Relaxed surfaces of AuIrNi26BGe30AsPt4 (Pm)

Miller indices refer to the conventional cell with roughly a = 10.7 Å, b = 7.0 Å, c = 11.8 Å, beta = 89.7°. A slab's termination, or an adsorbate's site, needn't be the most stable one. Unless it was free, the lattice is the bulk crystal's, which may come from another functional.

A (001) slab (1 As, 1 Au, 1 B, 30 Ge, 1 Ir, 26 Ni and 4 Pt atoms), relaxed in r2SCAN with the first 26 atoms held:
64
Lattice="6.9676 0 0 0 10.7264 0 0 0 25.2238" pbc="T T F"
Ge 1.748 6.238 10.357
Ge 5.219 6.238 10.357
Ir 0 8.048 10.836
Ni 0 2.639 10.948
Ni 3.484 7.912 10.942
Ni 3.484 2.648 10.96
Au 0 0.002 11.633
Ni 0 5.239 11.613
Ni 3.484 5.239 11.598
Ni 3.484 10.666 11.615
Ge 1.744 3.634 12.273
Ge 5.224 3.634 12.273
Ge 1.833 8.951 12.29
Ge 5.135 8.951 12.29
Ge 3.484 6.912 13.247
Ge 3.484 1.592 13.264
Ge 0 6.951 13.252
Ge 0 1.69 13.429
Ni 1.732 5.331 13.87
Ni 5.236 5.331 13.87
Ni 1.768 10.681 13.898
Ni 5.2 10.681 13.898
Ni 1.75 8 14.541
Ni 5.218 8 14.541
Ni 1.789 2.666 14.565
Ni 5.179 2.666 14.565
Ge 0 1.671 7.005
Ge 3.484 1.019 7.31
Ge 3.484 6.315 7.255
Ge 0 7.035 7.274
Ni 1.445 5.277 8.227
Ni 5.523 5.277 8.227
Pt 1.367 10.631 8.199
Pt 5.6 10.631 8.199
Ni 2.104 2.57 8.477
Ni 4.864 2.57 8.477
Pt 1.934 7.886 8.556
Pt 5.033 7.886 8.556
As 0 3.61 8.82
B 0 9.114 8.961
Ge 3.484 4.327 9.196
Ge 3.484 9.719 9.31
Ge 1.829 1.133 10.303
Ge 5.139 1.133 10.303
Ge 0 4.264 15.086
Ge 3.484 4.3 15.104
Ge 0 9.614 15.076
Ge 3.484 9.614 15.132
Ge 1.754 1.009 16.273
Ge 5.214 1.009 16.273
Ge 1.743 6.373 16.267
Ge 5.225 6.373 16.267
Ni 0 2.608 16.71
Ni 3.484 2.627 16.716
Ni 0 7.974 16.702
Ni 3.484 7.964 16.741
Ni 0 10.528 17.245
Ni 0 5.164 17.255
Ni 3.484 5.177 17.281
Ni 3.484 10.525 17.293
Ge 1.739 3.654 17.898
Ge 5.229 3.654 17.898
Ge 1.73 9.009 17.916
Ge 5.237 9.009 17.916

A (001) slab (1 As, 1 Au, 1 B, 30 Ge, 1 Ir, 26 Ni and 4 Pt atoms), relaxed in r2SCAN with the first 29 atoms held:
64
Lattice="6.9676 0 0 0 10.7264 0 0 0 25.2362" pbc="T T F"
Ge 0 1.69 10.304
Ni 1.732 5.331 10.745
Ni 5.236 5.331 10.745
Ni 1.768 10.681 10.773
Ni 5.2 10.681 10.773
Ni 1.789 2.666 11.44
Ni 5.179 2.666 11.44
Ni 1.75 8 11.416
Ni 5.218 8 11.416
Ge 0 4.279 12.027
Ge 3.484 4.295 12.023
Ge 0 9.643 12.021
Ge 3.484 9.641 12.052
Ge 1.751 0.976 13.046
Ge 5.216 0.976 13.046
Ge 1.739 6.314 13.018
Ge 5.228 6.314 13.018
Ni 0 7.947 13.631
Ni 3.484 7.939 13.644
Ni 0 2.612 13.661
Ni 3.484 2.615 13.663
Ni 0 5.246 14.286
Ni 3.484 5.267 14.277
Ni 0 10.663 14.307
Ni 3.484 10.652 14.326
Ge 1.762 3.681 14.939
Ge 5.206 3.681 14.939
Ge 1.741 9.022 14.858
Ge 5.226 9.022 14.858
Ge 1.865 1.189 7.091
Ge 5.102 1.189 7.091
Ge 1.759 6.258 7.333
Ge 5.209 6.258 7.333
Ir 0 7.864 7.937
Ni 0 2.552 8.018
Ni 3.484 7.771 7.964
Ni 3.484 2.586 8.068
Au 0 10.676 8.297
Ni 3.484 0.025 8.472
Ni 0 5.237 8.533
Ni 3.484 5.252 8.554
Ge 1.724 3.685 9.073
Ge 5.244 3.685 9.073
Ge 1.875 9.029 9.094
Ge 5.092 9.029 9.094
Ge 3.484 1.564 10.18
Ge 0 6.925 10.192
Ge 3.484 6.91 10.184
Ge 0 6.893 15.931
Ge 0 1.802 15.978
Ge 3.484 1.387 16.092
Ge 3.484 6.354 16.38
Ni 1.408 5.17 16.72
Ni 5.56 5.17 16.72
Pt 1.413 10.691 16.849
Pt 5.555 10.691 16.849
Ni 1.892 2.697 17.123
Ni 5.076 2.697 17.123
Pt 1.855 8.04 17.178
Pt 5.113 8.04 17.178
B 0 9.138 17.318
Ge 3.484 4.264 17.891
As 0 3.794 18.018
Ge 3.484 9.886 17.979
